Relaxed structures from a DFT study of the aqueous cleavage of the Ge-O bond of Ge(OH)2F-OSiH3 (a cluster model of SiGe's oxide) by HF2⁻; 3 further explicit waters

They can include metastable forms and fragments. Learned potentials proposed many of the starting structures.

The reactants' complex (3 F, 1 Ge, 12 H, 6 O and 1 Si atoms, charge -1, singlet), relaxed in B3LYP-D4 in a continuum of water:
23
pbc="F F F"
O 1.288 1.479 -0.109
Ge 1.683 -0.217 -0.31
O 1.186 -1.333 0.945
F 3.439 -0.376 -0.298
O 1.198 -0.655 -1.934
Si 0.654 -1.967 -2.786
F -1.676 1.086 2.259
F -1.311 -1.1 1.688
O -2.222 -0.767 -0.934
O 0.802 2.171 2.4
O -1.513 1.94 -0.431
H 1.199 1.741 0.858
H 0.231 -1.237 1.214
H 0.123 -3.003 -1.871
H 1.784 -2.53 -3.564
H -0.402 -1.504 -3.713
H -1.51 0.015 1.999
H -1.936 -1.054 -0.045
H -2.015 0.192 -0.923
H 1.33 1.692 3.058
H -0.102 1.787 2.466
H -1.693 1.785 0.517
H -0.539 1.854 -0.484

The products' complex (3 F, 1 Ge, 12 H, 6 O and 1 Si atoms, charge -1, singlet), relaxed in B3LYP-D4 in a continuum of water:
23
pbc="F F F"
O -0.476 -2.049 -0.202
Ge -1.121 -1.392 1.328
O -0.515 0.065 2.173
F -2.412 -0.365 0.442
O 1.374 1.42 -0.523
Si 1.885 2.297 0.784
F 0.073 -2.409 2.266
F -2.459 -2.296 2.085
O -1.276 1.419 -1.342
O 2.039 -1.137 -0.737
O -1.264 -1.022 -2.613
H -0.9 -1.684 -1.022
H 1.664 0.464 -0.6
H 2.877 3.315 0.353
H 0.717 2.997 1.371
H 2.512 1.41 1.794
H -1.016 0.846 1.89
H -0.337 1.457 -1.047
H -1.736 0.935 -0.627
H 2.653 -1.418 -0.042
H 1.174 -1.56 -0.507
H -1.29 -0.08 -2.311
H -2.166 -1.214 -2.913

An intermediate (3 F, 1 Ge, 12 H, 6 O and 1 Si atoms, charge -1, singlet), relaxed in B3LYP-D4 in a continuum of water:
23
pbc="F F F"
O -0.651 -0.608 -1.591
Ge -0.941 0.556 -0.247
O -0.678 0.082 1.475
F 0.838 1.043 -0.338
O -1.421 2.236 -0.625
Si -2.911 2.934 -0.76
F 3.246 -1.099 2.194
F -2.728 0.027 -0.136
O 3.244 -0.262 -0.509
O 1.411 -2.384 -0.969
O 1.082 -1.996 1.699
H -1.477 -1.069 -1.809
H 3.42 -0.498 0.423
H -3.706 2.331 -1.858
H -3.678 2.844 0.507
H -2.67 4.364 -1.073
H -1.521 -0.206 1.863
H 0.436 -1.243 1.688
H 2.423 0.272 -0.461
H 2.17 -1.76 -0.954
H 0.66 -1.819 -1.267
H 2.295 -1.489 2.008
H 1.157 -2.257 0.74

An intermediate (3 F, 1 Ge, 12 H, 6 O and 1 Si atoms, charge -1, singlet), relaxed in B3LYP-D4 in a continuum of water:
23
pbc="F F F"
O -0.437 -0.016 -1.618
Ge 1.353 0.25 -0.697
O 0.962 2.059 -0.502
F 2.047 0.569 -2.374
O 0.557 -0.123 0.948
Si 0.284 0.868 2.228
F 1.575 -1.539 -0.987
F 3.032 0.376 0.024
O -0.461 -2.61 1.3
O -1.678 2.292 -0.964
O -1.747 -2.235 -1.059
H -0.92 -0.876 -1.409
H 1.452 2.572 -1.162
H -0.075 0 3.38
H -0.847 1.802 1.99
H 1.482 1.664 2.599
H -0.005 -1.736 1.185
H 0.245 -3.272 1.263
H -2.173 2.254 -0.131
H -0.731 2.417 -0.695
H -1.063 0.731 -1.421
H -1.314 -2.509 -0.208
H -1.538 -2.939 -1.692

An intermediate (3 F, 1 Ge, 12 H, 6 O and 1 Si atoms, charge -1, singlet), relaxed in B3LYP-D4 in a continuum of water:
23
pbc="F F F"
O 0.063 2.06 0.109
Ge 1.274 0.836 -0.655
O -0.006 0.273 -1.892
F 1.89 2.135 -1.835
O 0.762 -0.558 0.56
Si 1.651 -1.086 1.842
F 2.554 1.375 0.588
F 2.549 -0.307 -1.366
O -1.691 -1.111 0.556
O -1.765 -1.677 -1.949
O -2.415 1.332 0.601
H -1.478 1.67 0.445
H 0.093 0.792 -2.703
H 3.041 -1.44 1.467
H 0.976 -2.313 2.344
H 1.686 -0.105 2.957
H -1.843 -1.438 -0.4
H -0.662 -0.915 0.583
H -1.048 -0.982 -2.043
H -1.342 -2.524 -2.16
H 0.487 2.491 0.865
H -2.673 1.659 1.476
H -2.103 -0.166 0.611

An intermediate (3 F, 1 Ge, 12 H, 6 O and 1 Si atoms, charge -1, singlet), relaxed in B3LYP-D4 in a continuum of water:
23
pbc="F F F"
O 0.287 2.108 0.104
Ge 1.279 0.807 -0.78
O -0.159 0.376 -1.854
F 2.033 1.993 -1.954
O 0.7 -0.578 0.632
Si 1.616 -1.06 1.955
F 2.686 1.041 0.396
F 2.211 -0.571 -1.545
O -1.773 -1.104 0.669
O -1.583 -1.898 -1.965
O -2.287 1.563 0.704
H -2.828 1.948 -0.001
H -0.876 1.011 -1.71
H 2.915 -1.591 1.497
H 0.829 -2.139 2.598
H 1.8 0.047 2.917
H -1.882 -1.466 -0.244
H -0.317 -0.81 0.648
H -0.97 -1.115 -2
H -1.007 -2.675 -2.031
H 0.792 2.473 0.846
H -1.35 1.815 0.484
H -2.117 -0.175 0.636

An intermediate (3 F, 1 Ge, 12 H, 6 O and 1 Si atoms, charge -1, singlet), relaxed in B3LYP-D4 in a continuum of water:
23
pbc="F F F"
O -2.608 0.099 0.612
Ge -0.774 0.19 0.745
O -0.664 0.986 -1.004
F -0.759 -0.508 2.445
O -0.452 -1.487 -0.024
Si -1.57 -2.638 -0.378
F 0.329 3.063 -1.463
F -0.76 1.89 1.432
O 2.179 -1.705 -0.518
O 2.268 2.689 0.295
O 1.235 0.345 0.938
H -2.979 -0.179 1.462
H -0.152 2.059 -1.231
H -0.817 -3.843 -0.816
H -2.472 -2.232 -1.486
H -2.399 -3.009 0.797
H 2.391 -1.469 -1.434
H 1.742 -0.324 0.404
H 1.619 1.252 0.724
H 1.589 2.968 -0.368
H 2.2 3.331 1.019
H 1.196 -1.819 -0.499
H -0.344 0.34 -1.653
